Relaxed structures from a DFT study of O on Te's site beside a vacancy of Te in the same plane in free-standing monolayer 2H-MoTe2

They can include metastable forms and reference structures, such as a clean host or a free molecule. Learned potentials proposed many of the starting structures, and made any amorphous part.

A slab (Mo36OTe70, charge -1, net moment 3 μB), relaxed in r2SCAN+rVV10:
107
Lattice="21.2375 0 0 -10.6187 18.3922 0 0 0 20" pbc="T T F"
Te 0.202 1.978 7.917
Te -8.647 17.243 8.158
Te 3.677 1.981 8.281
Te 17.533 2.108 8.298
Te 15.826 5.122 8.293
Te 0.003 8.219 8.259
Te -5.193 17.314 8.324
Te 5.208 17.35 8.294
Te 7.118 2.037 8.386
Te 10.592 2.042 8.399
Te 14.08 2.043 8.408
Te 1.735 4.997 8.364
Te 5.296 5.107 8.39
Te 8.823 5.116 8.434
Te 12.331 5.116 8.419
Te -3.548 8.128 8.35
Te 7.054 8.176 8.427
Te 10.587 8.188 8.414
Te -5.305 11.231 8.366
Te -1.768 11.19 8.449
Te 1.783 11.249 8.391
Te 5.31 11.242 8.41
Te 12.369 11.25 8.392
Te 8.834 11.261 8.427
Te -7.034 14.26 8.388
Te -3.495 14.267 8.368
Te 0.01 14.284 8.386
Te 3.537 14.304 8.422
Te 10.607 14.35 8.354
Te 7.088 14.366 8.384
Te -1.737 17.345 8.401
Te 1.736 17.361 8.396
Te 8.884 17.574 8.377
Te 3.499 8.142 8.459
Te 14.146 8.189 8.452
Mo 0.408 0.04 9.943
Mo 19.643 1.644 9.937
Mo 1.811 2.796 10.032
Mo 17.451 0.043 10.115
Te -1.723 4.58 10.055
Mo 0.181 6.37 10.143
Mo -8.836 15.37 10.116
Mo 8.874 15.434 10.136
Mo -6.999 18.303 10.076
Mo 10.615 0.007 10.202
Mo 5.335 3.047 10.162
Mo 8.845 3.051 10.211
Mo 12.322 3.061 10.209
Mo 15.819 3.176 10.163
Mo 3.508 6.027 10.191
Mo 7.038 6.124 10.216
Mo 14.132 6.091 10.197
Mo 17.443 6.149 10.154
Mo 10.587 6.157 10.22
Mo -1.755 9.063 10.176
Mo -5.257 9.237 10.186
Mo 1.692 9.229 10.195
Mo 5.299 9.207 10.216
Mo 8.828 9.204 10.216
Mo 12.338 9.231 10.204
Mo 14.166 12.226 10.181
Mo -3.576 12.259 10.185
Mo 0.037 12.264 10.196
Mo 3.545 12.252 10.204
Mo 7.064 12.322 10.195
Mo 10.626 12.328 10.181
Mo -5.244 15.313 10.156
Mo -1.753 15.289 10.189
Mo 1.744 15.329 10.197
Mo 5.323 15.39 10.178
Mo -3.516 18.375 10.172
Mo 3.523 18.353 10.183
O 0.248 1.846 10.918
Te 8.963 17.683 11.742
Te 3.536 1.956 11.915
Te 17.73 2.156 11.864
Te 1.647 4.863 11.889
Te 3.477 8.12 11.949
Te 14.162 8.19 11.941
Te -1.776 11.177 11.924
Te -7.072 14.318 11.918
Te 10.62 14.414 11.939
Te -5.278 17.344 11.947
Te -8.763 17.403 11.942
Te 7.066 2.021 11.982
Te 10.593 2.034 12.02
Te 14.133 2.039 11.965
Te 5.264 5.064 11.997
Te 8.818 5.107 12.002
Te 12.353 5.114 12.002
Te -3.542 8.103 11.991
Te 7.05 8.175 12.011
Te 10.598 8.198 12.017
Te -5.31 11.239 12.004
Te 1.776 11.243 12.008
Te 5.317 11.259 12.003
Te 8.846 11.292 11.972
Te 12.372 11.277 11.99
Te -3.526 14.284 11.987
Te 0.002 14.286 12.003
Te 3.555 14.323 11.965
Te 7.126 14.411 11.956
Te -1.767 17.346 11.977
Te 1.755 17.366 11.994
Te 5.277 17.389 12.027
Te 15.872 5.102 12.052
Te -0.009 8.168 12.083

A slab (Mo36OTe70, charge -1, net moment 1 μB), relaxed in HSE06:
107
Lattice="21.0747 0 0 -10.5374 18.2512 0 0 0 20" pbc="T T F"
Te 0.045 1.96 7.931
Te 17.571 2.02 8.283
Te -1.76 5.026 8.258
Te 1.736 5.035 8.328
Te 0.008 8.153 8.318
Te 3.513 2.039 8.369
Te 5.255 5.075 8.447
Te 15.809 5.083 8.371
Te -3.522 8.125 8.355
Te -5.274 11.158 8.444
Te -1.752 11.178 8.441
Te -7.023 14.186 8.448
Te -3.504 14.207 8.449
Te 10.531 14.169 8.435
Te -8.781 17.208 8.359
Te -5.249 17.235 8.41
Te 5.277 17.236 8.433
Te 8.792 17.225 8.38
Te 7.027 2.038 8.459
Te 10.546 2.039 8.482
Te 14.078 2.043 8.471
Te 8.772 5.073 8.505
Te 12.29 5.072 8.474
Te 3.494 8.079 8.48
Te 7.011 8.102 8.5
Te 10.526 8.103 8.496
Te 14.044 8.104 8.469
Te 5.265 11.138 8.493
Te 8.77 11.135 8.499
Te 12.287 11.141 8.475
Te 1.767 11.162 8.459
Te 0.014 14.212 8.462
Te 3.523 14.198 8.489
Te 7.027 14.184 8.469
Te 1.77 17.249 8.472
Te -1.741 17.25 8.473
Mo -1.562 2.887 9.908
Mo 0.019 0.183 10.023
Mo 1.547 2.909 10.014
Mo -0.08 6.104 10.02
Mo 3.492 0.004 10.147
Mo -3.444 6.074 10.076
Mo 7.005 0.005 10.234
Mo 14.089 0.002 10.241
Mo 17.603 0.064 10.155
Mo 5.231 3.052 10.212
Mo 15.929 3.079 10.173
Mo 3.445 6.001 10.21
Mo 14.085 6.061 10.231
Mo -5.239 9.115 10.212
Mo -1.754 9.09 10.163
Mo 1.702 9.104 10.213
Mo -7.024 12.163 10.244
Mo -3.521 12.174 10.228
Mo 0.009 12.177 10.237
Mo -5.271 15.229 10.223
Mo -1.751 15.212 10.247
Mo 8.81 15.225 10.215
Mo 12.268 15.219 10.2
Mo 10.555 0.013 10.262
Mo 8.774 3.033 10.27
Mo 12.314 3.055 10.259
Mo 6.986 6.071 10.277
Mo 10.547 6.081 10.283
Mo 5.246 9.106 10.276
Mo 8.772 9.11 10.289
Mo 12.293 9.12 10.267
Mo 3.512 12.158 10.268
Mo 7.019 12.169 10.276
Mo 10.538 12.171 10.26
Mo 1.76 15.224 10.261
Mo 5.297 15.235 10.251
O -0.021 2.009 10.917
Te 3.334 2.052 11.898
Te 17.827 2.165 11.899
Te 1.483 4.908 11.866
Te -8.863 17.346 11.907
Te 8.875 17.379 11.907
Te 6.967 2.029 12.023
Te 14.164 2.067 11.982
Te 5.181 5.037 12.032
Te 12.344 5.069 12.05
Te 15.968 5.073 11.962
Te -3.443 8.021 11.955
Te -0.074 7.989 11.952
Te 3.43 8.036 12
Te 14.095 8.093 12.014
Te -5.253 11.132 12.016
Te -1.759 11.109 11.979
Te 1.732 11.114 12.025
Te 12.304 11.158 12.045
Te -7.044 14.227 12.001
Te -3.525 14.201 12.017
Te 0 14.194 12.037
Te 3.531 14.211 12.036
Te 7.06 14.238 12.033
Te 10.544 14.23 12.022
Te -1.768 17.248 12.025
Te -5.326 17.268 11.993
Te 1.791 17.259 12.041
Te 5.359 17.302 12.002
Te 10.556 2.036 12.05
Te 8.765 5.061 12.055
Te 6.994 8.093 12.069
Te 10.547 8.106 12.069
Te 5.255 11.141 12.061
Te 8.782 11.159 12.058

A slab (Mo36OTe70, charge -2, net moment 2 μB), relaxed in r2SCAN+rVV10:
107
Lattice="21.2375 0 0 -10.6187 18.3922 0 0 0 20" pbc="T T F"
Te 0.058 1.981 7.904
Te -1.786 5.076 8.195
Te 17.71 2.066 8.302
Te 1.752 5.076 8.319
Te 0.001 8.202 8.335
Te 3.56 2.047 8.352
Te 15.905 5.115 8.371
Te -3.548 8.182 8.369
Te -1.766 11.271 8.431
Te -8.845 17.341 8.363
Te -5.285 17.363 8.415
Te 5.32 17.387 8.448
Te 8.866 17.372 8.382
Te 7.085 2.051 8.467
Te 10.619 2.052 8.492
Te 14.163 2.052 8.456
Te 5.291 5.115 8.46
Te 8.833 5.112 8.515
Te 12.374 5.11 8.487
Te 3.521 8.141 8.482
Te 7.061 8.166 8.52
Te 10.603 8.168 8.515
Te 14.146 8.168 8.468
Te -5.312 11.239 8.458
Te 1.776 11.244 8.475
Te 5.302 11.226 8.514
Te 8.834 11.228 8.517
Te 12.38 11.23 8.494
Te -7.076 14.294 8.455
Te -3.53 14.316 8.46
Te 0.014 14.322 8.474
Te 3.551 14.313 8.502
Te 7.079 14.306 8.49
Te 10.61 14.285 8.451
Te -1.755 17.381 8.477
Te 1.779 17.381 8.485
Mo -1.516 2.962 9.881
Mo 0.028 0.205 10.022
Mo 1.584 2.921 9.998
Mo -0.098 6.096 10.009
Mo -3.476 6.081 10.052
Mo 3.526 0.01 10.151
Mo 7.063 0.001 10.248
Mo 17.755 0.082 10.16
Mo 5.271 3.065 10.222
Mo 15.992 3.095 10.178
Mo 3.461 6.049 10.222
Mo 14.182 6.118 10.242
Mo -5.29 9.175 10.224
Mo -1.763 9.19 10.169
Mo 1.724 9.162 10.226
Mo -3.537 12.267 10.242
Mo -5.314 15.344 10.238
Mo 12.37 15.338 10.216
Mo 8.88 15.362 10.233
Mo 10.627 0.009 10.28
Mo 14.185 0.018 10.257
Mo 8.837 3.057 10.287
Mo 12.403 3.067 10.272
Mo 7.038 6.114 10.297
Mo 10.616 6.125 10.303
Mo 5.277 9.171 10.298
Mo 8.836 9.186 10.314
Mo 12.391 9.189 10.287
Mo -7.074 12.262 10.263
Mo -0.006 12.271 10.252
Mo 3.533 12.26 10.29
Mo 7.073 12.27 10.301
Mo 10.616 12.272 10.284
Mo -1.766 15.334 10.263
Mo 1.773 15.342 10.281
Mo 5.333 15.365 10.273
O 0.012 2.039 10.923
Te 3.358 2.068 11.911
Te 17.997 2.249 11.867
Te 1.462 4.918 11.869
Te -3.459 8.045 11.944
Te -0.084 8.012 11.942
Te -8.93 17.493 11.917
Te 8.952 17.547 11.925
Te 7.018 2.042 12.043
Te 14.256 2.083 12.018
Te 5.207 5.07 12.049
Te 16.091 5.113 11.965
Te 3.447 8.089 12.03
Te 14.207 8.152 12.041
Te -5.286 11.208 12.033
Te -1.774 11.192 12.009
Te 1.736 11.192 12.043
Te -7.095 14.339 12.028
Te -3.552 14.308 12.038
Te 10.626 14.354 12.046
Te -5.37 17.403 12.009
Te 5.409 17.464 12.017
Te 10.632 2.05 12.072
Te 8.826 5.097 12.084
Te 12.436 5.105 12.066
Te 7.042 8.154 12.096
Te 10.628 8.168 12.094
Te 5.289 11.229 12.086
Te 12.401 11.246 12.068
Te 8.848 11.252 12.09
Te -0.002 14.302 12.059
Te 3.558 14.328 12.066
Te 7.115 14.365 12.057
Te -1.785 17.38 12.052
Te 1.802 17.395 12.064

A slab (Mo36OTe70, charge -2, net moment 2 μB), relaxed in r2SCAN+rVV10:
107
Lattice="21.2375 0 0 -10.6187 18.3922 0 0 0 20" pbc="T T F"
Te 0.082 2.043 7.96
Te -8.713 17.285 8.127
Te 3.642 2.008 8.233
Te 7.119 2.033 8.3
Te 10.601 2.036 8.33
Te 1.794 5.021 8.257
Te 5.32 5.114 8.317
Te 15.847 5.101 8.283
Te -3.545 8.12 8.314
Te 0.005 8.176 8.254
Te -5.302 11.233 8.322
Te 1.778 11.251 8.331
Te 12.375 11.256 8.345
Te -7.05 14.273 8.333
Te -3.503 14.266 8.31
Te 0.008 14.281 8.331
Te 10.602 14.352 8.318
Te -5.221 17.325 8.26
Te -1.74 17.341 8.332
Te 1.75 17.357 8.342
Te 5.237 17.354 8.271
Te 14.1 2.037 8.369
Te 17.605 2.124 8.37
Te 8.838 5.119 8.366
Te 12.349 5.115 8.362
Te 3.495 8.151 8.425
Te 7.063 8.19 8.362
Te 10.601 8.195 8.359
Te 14.167 8.186 8.422
Te -1.763 11.171 8.42
Te 5.312 11.25 8.365
Te 8.839 11.273 8.385
Te 3.536 14.3 8.375
Te 7.09 14.364 8.35
Te 8.873 17.527 8.372
Mo 0.351 0.099 9.915
Mo 1.807 2.903 9.981
Mo -7.021 18.328 10.014
Mo 10.613 0 10.135
Mo 17.481 0.035 10.098
Mo 5.356 3.048 10.085
Mo 8.842 3.042 10.131
Mo 12.317 3.058 10.15
Mo 3.53 6.006 10.131
Mo 7.054 6.136 10.144
Mo 0.29 6.296 10.121
Mo -1.759 9.035 10.147
Mo 14.17 12.237 10.133
Mo -3.578 12.265 10.137
Mo 0.047 12.269 10.147
Mo 10.635 12.326 10.141
Mo -5.254 15.32 10.094
Mo -1.76 15.29 10.126
Mo 1.738 15.325 10.143
Mo -8.836 15.38 10.071
Mo 5.311 15.373 10.138
Mo 8.874 15.422 10.104
Mo 3.519 18.348 10.142
Mo -3.52 18.381 10.095
Mo 19.639 1.88 10.161
Mo 15.792 3.163 10.161
Te -1.731 4.651 10.22
Mo 14.13 6.084 10.16
Mo 10.6 6.156 10.156
Mo 17.408 6.196 10.163
Mo 5.315 9.211 10.162
Mo 8.836 9.204 10.161
Mo 12.348 9.237 10.156
Mo -5.236 9.251 10.153
Mo 1.673 9.255 10.15
Mo 3.533 12.244 10.156
Mo 7.065 12.32 10.157
O 0.293 1.92 10.929
Te 8.974 17.685 11.733
Te 3.543 1.979 11.829
Te 7.07 2.017 11.909
Te 10.581 2.028 11.948
Te 14.092 2.025 11.932
Te 1.741 4.883 11.907
Te 5.301 5.06 11.926
Te 8.825 5.1 11.924
Te 3.482 8.119 11.875
Te 14.168 8.193 11.894
Te -1.77 11.176 11.87
Te 8.852 11.288 11.925
Te 12.382 11.28 11.944
Te -7.073 14.334 11.867
Te -3.533 14.298 11.928
Te -0.009 14.293 11.947
Te 3.541 14.316 11.919
Te 7.118 14.405 11.923
Te 10.63 14.413 11.901
Te -8.78 17.431 11.881
Te -5.292 17.362 11.871
Te -1.777 17.351 11.905
Te 1.745 17.36 11.939
Te 17.603 2.098 11.974
Te 12.343 5.106 11.95
Te 15.843 5.099 12.04
Te -3.543 8.132 11.997
Te 0.008 8.142 12.025
Te 7.06 8.173 11.953
Te 10.604 8.194 11.958
Te -5.308 11.258 11.962
Te 1.771 11.25 11.973
Te 5.313 11.255 11.954
Te 5.275 17.378 11.983

A slab (Mo36OTe70, charge -2, net moment 4 μB), relaxed in r2SCAN+rVV10:
107
Lattice="21.2375 0 0 -10.6187 18.3922 0 0 0 20" pbc="T T F"
Te 0.095 2.002 7.949
Te -8.693 17.258 8.105
Te 3.659 1.982 8.191
Te -0.01 8.233 8.207
Te -5.21 17.314 8.242
Te 7.115 2.034 8.294
Te 10.604 2.04 8.315
Te 14.108 2.042 8.348
Te 1.706 5.004 8.305
Te 5.286 5.107 8.307
Te 8.827 5.118 8.346
Te 12.351 5.116 8.35
Te 15.863 5.109 8.276
Te -3.543 8.139 8.305
Te 10.596 8.19 8.343
Te -5.303 11.236 8.306
Te 5.31 11.247 8.348
Te 12.372 11.249 8.329
Te 1.782 11.258 8.326
Te -7.041 14.262 8.313
Te -3.496 14.27 8.293
Te 0.013 14.288 8.316
Te 10.602 14.339 8.299
Te 7.09 14.355 8.334
Te -1.734 17.344 8.315
Te 1.756 17.362 8.328
Te 5.244 17.357 8.253
Te 8.872 17.504 8.343
Te 17.621 2.124 8.357
Te 3.485 8.15 8.394
Te 7.051 8.181 8.351
Te 14.166 8.188 8.401
Te -1.768 11.196 8.398
Te 8.835 11.263 8.364
Te 3.541 14.306 8.353
Mo 0.354 0.049 9.89
Mo 1.833 2.806 9.969
Mo -7.007 18.312 9.996
Mo 10.615 0.004 10.119
Mo 17.496 0.032 10.078
Mo 5.332 3.04 10.072
Mo 8.844 3.049 10.116
Mo 12.325 3.056 10.133
Mo 15.8 3.159 10.143
Mo 3.507 6.029 10.116
Mo 7.039 6.12 10.128
Mo 14.135 6.093 10.144
Mo 10.59 6.152 10.139
Mo 17.434 6.211 10.15
Mo 0.211 6.415 10.111
Mo -1.756 9.075 10.135
Mo 1.682 9.247 10.137
Mo 5.294 9.206 10.144
Mo 8.83 9.2 10.143
Mo 12.347 9.23 10.14
Mo -5.245 9.257 10.139
Mo 14.169 12.233 10.116
Mo -3.579 12.274 10.123
Mo 0.04 12.276 10.133
Mo 3.541 12.257 10.14
Mo 7.065 12.309 10.139
Mo 10.628 12.314 10.122
Mo -5.248 15.312 10.077
Mo -1.754 15.296 10.111
Mo 1.747 15.328 10.127
Mo -8.828 15.358 10.05
Mo 5.313 15.373 10.119
Mo 8.875 15.412 10.086
Mo -3.516 18.373 10.081
Mo 3.528 18.357 10.124
Mo 19.665 1.869 10.15
Te -1.72 4.653 10.188
O 0.32 1.849 10.926
Te 8.978 17.672 11.718
Te 3.553 1.95 11.845
Te 1.669 4.871 11.832
Te 7.067 2.019 11.887
Te 10.585 2.032 11.932
Te 14.101 2.029 11.919
Te 5.269 5.056 11.908
Te 8.815 5.1 11.912
Te 12.345 5.107 11.93
Te 3.476 8.119 11.875
Te 7.049 8.165 11.929
Te 10.598 8.189 11.94
Te 14.166 8.195 11.883
Te -1.775 11.203 11.865
Te -5.311 11.262 11.948
Te 1.776 11.258 11.949
Te 5.311 11.252 11.937
Te 8.848 11.279 11.91
Te 12.378 11.274 11.925
Te -7.068 14.324 11.852
Te -3.528 14.303 11.915
Te -0.001 14.301 11.932
Te 3.548 14.323 11.907
Te 7.119 14.398 11.904
Te 10.631 14.4 11.882
Te -8.769 17.404 11.859
Te -5.284 17.35 11.857
Te -1.771 17.354 11.893
Te 1.753 17.366 11.92
Te 17.614 2.096 11.951
Te 15.856 5.105 12.015
Te -3.542 8.152 11.979
Te 5.284 17.381 11.961
Te -0.006 8.202 12.051

A slab (Mo36OTe70, charge -2, net moment 6 μB), relaxed in r2SCAN+rVV10:
107
Lattice="21.2375 0 0 -10.6187 18.3922 0 0 0 20" pbc="T T F"
Te 0.071 2.015 7.952
Te -8.708 17.27 8.106
Te 3.645 1.992 8.185
Te -3.525 8.231 8.24
Te -0.008 8.246 8.22
Te -5.221 17.323 8.242
Te 7.109 2.04 8.29
Te 10.602 2.04 8.323
Te 14.062 1.99 8.274
Te 1.7 5.015 8.311
Te 5.291 5.112 8.305
Te 8.842 5.119 8.336
Te 12.396 5.107 8.349
Te 7.064 8.177 8.348
Te 5.316 11.239 8.346
Te 12.381 11.242 8.327
Te -5.308 11.251 8.317
Te 1.785 11.258 8.325
Te -7.049 14.274 8.305
Te -3.504 14.282 8.291
Te 0.005 14.292 8.31
Te 3.533 14.288 8.341
Te 7.09 14.343 8.333
Te 10.604 14.331 8.3
Te -1.745 17.348 8.305
Te 1.742 17.343 8.325
Te 5.226 17.326 8.255
Te 8.871 17.49 8.336
Te 17.59 2.063 8.354
Te 15.979 5.07 8.372
Te 3.492 8.151 8.387
Te 10.62 8.178 8.351
Te 14.193 8.176 8.382
Te -1.758 11.227 8.386
Te 8.845 11.254 8.357
Mo 0.339 0.062 9.891
Mo 1.829 2.813 9.971
Mo -8.831 15.365 10.049
Mo -7.019 18.326 9.994
Mo 5.324 3.042 10.068
Mo 12.359 3.038 10.129
Mo 15.705 2.973 10.137
Mo 8.837 3.059 10.112
Mo 3.512 6.038 10.114
Mo 7.055 6.118 10.124
Mo 10.613 6.126 10.135
Mo 14.163 6.107 10.142
Mo 0.194 6.415 10.115
Mo -1.763 9.125 10.137
Mo 1.694 9.25 10.136
Mo 5.301 9.2 10.141
Mo 8.843 9.196 10.141
Mo 12.386 9.22 10.138
Mo -5.24 9.253 10.138
Mo -3.567 12.288 10.121
Mo 0.043 12.288 10.131
Mo 3.545 12.252 10.137
Mo 7.075 12.296 10.136
Mo 10.633 12.301 10.121
Mo 14.158 12.254 10.115
Mo -5.26 15.318 10.075
Mo -1.762 15.307 10.108
Mo 1.744 15.311 10.123
Mo 5.295 15.343 10.115
Mo 8.877 15.405 10.084
Mo -3.519 18.378 10.076
Mo -0.015 18.383 10.114
Mo 3.504 18.353 10.12
Mo 6.872 18.372 10.077
Mo 19.637 1.873 10.159
Te -1.734 4.662 10.194
Mo -3.686 6.415 10.154
O 0.296 1.873 10.917
Te 8.977 17.659 11.719
Te 3.548 1.959 11.848
Te 1.67 4.885 11.83
Te 7.063 2.024 11.882
Te 10.583 2.033 11.915
Te 17.572 2.03 11.948
Te 5.276 5.06 11.902
Te 8.83 5.099 11.914
Te 12.388 5.096 11.923
Te 15.968 5.06 11.916
Te 3.484 8.121 11.877
Te 7.062 8.161 11.925
Te 10.622 8.176 11.927
Te 14.191 8.182 11.898
Te -1.765 11.239 11.875
Te 5.318 11.245 11.933
Te -5.316 11.279 11.935
Te 1.78 11.26 11.946
Te 8.857 11.27 11.912
Te 12.386 11.267 11.925
Te -7.075 14.337 11.857
Te -3.535 14.316 11.912
Te -0.009 14.308 11.931
Te 3.539 14.307 11.911
Te 7.117 14.386 11.898
Te 10.632 14.393 11.878
Te 1.738 17.347 11.914
Te -8.78 17.416 11.856
Te -5.293 17.36 11.851
Te -1.781 17.359 11.894
Te 14.051 1.976 11.982
Te -0.003 8.219 12.041
Te -3.526 8.25 12.048
Te 5.262 17.348 11.953

A slab (Mo36OTe70, charge -2), relaxed in r2SCAN+rVV10:
107
Lattice="21.2375 0 0 -10.6187 18.3922 0 0 0 20" pbc="T T F"
Te 0.065 1.933 7.877
Te -1.774 5.024 8.124
Te 17.737 2.033 8.272
Te 3.553 2.057 8.321
Te 0.005 8.214 8.318
Te -8.843 17.317 8.342
Te 1.633 5.115 8.417
Te 15.978 5.152 8.409
Te -3.537 8.182 8.374
Te -5.308 11.237 8.449
Te -1.759 11.294 8.419
Te -7.073 14.283 8.442
Te -3.523 14.332 8.447
Te 8.85 17.329 8.365
Te -5.283 17.373 8.402
Te 7.078 2.07 8.483
Te 10.634 2.068 8.512
Te 14.202 2.072 8.476
Te 5.257 5.128 8.483
Te 8.827 5.119 8.54
Te 12.384 5.113 8.5
Te 3.508 8.141 8.504
Te 10.6 8.16 8.543
Te 14.152 8.162 8.476
Te 1.78 11.243 8.493
Te 5.296 11.215 8.541
Te 8.825 11.21 8.543
Te 12.377 11.215 8.504
Te 0.026 14.338 8.477
Te 3.552 14.309 8.519
Te 7.066 14.281 8.505
Te 10.601 14.261 8.454
Te -1.745 17.399 8.478
Te 1.793 17.395 8.499
Te 5.321 17.372 8.456
Te 7.049 8.161 8.56
Mo -1.521 2.928 9.837
Mo 0.009 0.165 9.99
Mo 1.559 2.856 9.974
Mo -0.338 6.222 10.045
Mo 3.519 0.021 10.129
Mo -3.311 6.107 10.067
Mo 7.061 0.005 10.244
Mo 17.756 0.075 10.154
Mo 5.234 3.066 10.227
Mo 16.078 3.102 10.172
Mo 3.433 6.074 10.248
Mo -5.282 9.175 10.222
Mo -1.741 9.209 10.152
Mo 1.704 9.156 10.243
Mo -3.535 12.281 10.229
Mo -5.315 15.348 10.222
Mo 8.869 15.338 10.237
Mo 12.373 15.32 10.202
Mo 10.636 0.02 10.289
Mo 14.209 0.024 10.268
Mo 8.841 3.066 10.305
Mo 12.43 3.081 10.289
Mo 7.023 6.103 10.326
Mo 10.624 6.117 10.328
Mo 14.193 6.121 10.251
Mo 5.256 9.171 10.332
Mo 8.835 9.177 10.346
Mo 12.401 9.179 10.303
Mo -7.067 12.256 10.257
Mo -0.007 12.283 10.254
Mo 3.532 12.26 10.313
Mo 7.066 12.257 10.328
Mo 10.616 12.258 10.297
Mo -1.762 15.347 10.258
Mo 1.781 15.35 10.293
Mo 5.332 15.358 10.291
O -0.022 1.985 10.897
Te 1.342 4.916 11.79
Te 3.324 2.062 11.912
Te 18.059 2.248 11.873
Te 16.167 5.137 11.935
Te -8.934 17.483 11.891
Te 8.951 17.526 11.918
Te 7 2.045 12.041
Te 14.315 2.105 12.012
Te -3.425 8.078 11.953
Te -0.12 8.067 12.007
Te -5.276 11.214 12.025
Te -1.78 11.209 12
Te -7.09 14.338 12.016
Te -3.555 14.322 12.025
Te 10.632 14.347 12.046
Te -5.384 17.409 11.991
Te 5.424 17.468 12.03
Te 10.647 2.058 12.084
Te 5.173 5.061 12.068
Te 8.823 5.094 12.11
Te 12.458 5.106 12.091
Te 3.419 8.089 12.065
Te 7.031 8.145 12.123
Te 10.638 8.162 12.118
Te 14.227 8.15 12.054
Te 1.722 11.197 12.053
Te 5.279 11.227 12.119
Te 8.851 11.246 12.115
Te 12.415 11.243 12.075
Te -0.006 14.315 12.061
Te 3.554 14.332 12.085
Te 7.113 14.358 12.077
Te -1.787 17.39 12.052
Te 1.816 17.41 12.072

A slab (Mo36OTe70, charge -2, net moment 2 μB), relaxed in HSE06:
107
Lattice="21.0747 0 0 -10.5374 18.2512 0 0 0 20" pbc="T T F"
Te 0.061 1.965 7.923
Te -1.765 5.04 8.202
Te 17.567 2.043 8.307
Te 1.753 5.031 8.32
Te 0.006 8.145 8.337
Te 3.534 2.029 8.364
Te 15.784 5.072 8.373
Te -3.518 8.124 8.37
Te -1.75 11.19 8.43
Te 10.533 14.175 8.449
Te -8.773 17.21 8.372
Te -5.242 17.229 8.42
Te 5.278 17.249 8.447
Te 8.801 17.24 8.386
Te 7.033 2.032 8.467
Te 10.538 2.033 8.491
Te 14.049 2.03 8.453
Te 5.261 5.073 8.455
Te 8.771 5.071 8.512
Te 12.281 5.068 8.483
Te 3.5 8.078 8.479
Te 7.013 8.103 8.512
Te 10.526 8.105 8.509
Te 14.041 8.105 8.467
Te 5.266 11.141 8.508
Te 8.771 11.141 8.511
Te 12.29 11.144 8.491
Te -5.269 11.155 8.458
Te 1.765 11.16 8.472
Te -7.02 14.186 8.458
Te -3.502 14.206 8.463
Te 0.015 14.212 8.474
Te 3.525 14.201 8.499
Te 7.029 14.195 8.487
Te -1.741 17.246 8.479
Te 1.765 17.245 8.484
Mo -1.513 2.936 9.885
Mo 0.029 0.198 10.026
Mo 1.578 2.902 10.007
Mo -3.447 6.04 10.046
Mo -0.075 6.049 10.004
Mo 3.506 0.004 10.154
Mo 7.011 -0.001 10.244
Mo 14.075 0.012 10.249
Mo 17.616 0.069 10.157
Mo 5.239 3.045 10.217
Mo 15.857 3.059 10.174
Mo 3.451 6.002 10.212
Mo 14.07 6.071 10.232
Mo -5.25 9.108 10.216
Mo -1.748 9.13 10.164
Mo 1.72 9.096 10.216
Mo -3.509 12.173 10.236
Mo -0.001 12.177 10.245
Mo -5.271 15.227 10.235
Mo 8.817 15.24 10.225
Mo 12.275 15.218 10.212
Mo 10.546 0.007 10.273
Mo 8.772 3.033 10.279
Mo 12.307 3.042 10.264
Mo 6.991 6.069 10.285
Mo 10.538 6.078 10.291
Mo 5.246 9.102 10.285
Mo 8.773 9.115 10.3
Mo 12.297 9.119 10.276
Mo -7.018 12.168 10.256
Mo 3.511 12.164 10.279
Mo 7.023 12.174 10.288
Mo 10.538 12.176 10.273
Mo -1.75 15.215 10.258
Mo 1.762 15.221 10.273
Mo 5.294 15.243 10.263
O 0.009 2.027 10.919
Te 3.345 2.051 11.904
Te 17.838 2.214 11.86
Te 1.478 4.891 11.864
Te 15.964 5.073 11.948
Te -3.432 7.99 11.931
Te -0.075 7.957 11.925
Te -8.857 17.353 11.911
Te 8.882 17.403 11.915
Te 6.969 2.026 12.031
Te 14.138 2.06 12.008
Te 5.18 5.035 12.035
Te 12.341 5.066 12.05
Te 3.431 8.029 12.01
Te 14.098 8.089 12.025
Te -5.245 11.122 12.019
Te -1.756 11.112 11.999
Te 1.728 11.107 12.027
Te -7.04 14.227 12.015
Te -3.523 14.197 12.026
Te 0.001 14.191 12.046
Te 3.533 14.215 12.049
Te 10.546 14.238 12.033
Te 7.063 14.251 12.039
Te -1.768 17.245 12.04
Te -5.321 17.267 12.002
Te 1.788 17.257 12.049
Te 5.364 17.322 12.003
Te 10.551 2.033 12.057
Te 8.763 5.059 12.066
Te 6.994 8.093 12.077
Te 10.549 8.106 12.076
Te 5.254 11.142 12.067
Te 8.783 11.163 12.07
Te 12.308 11.158 12.052
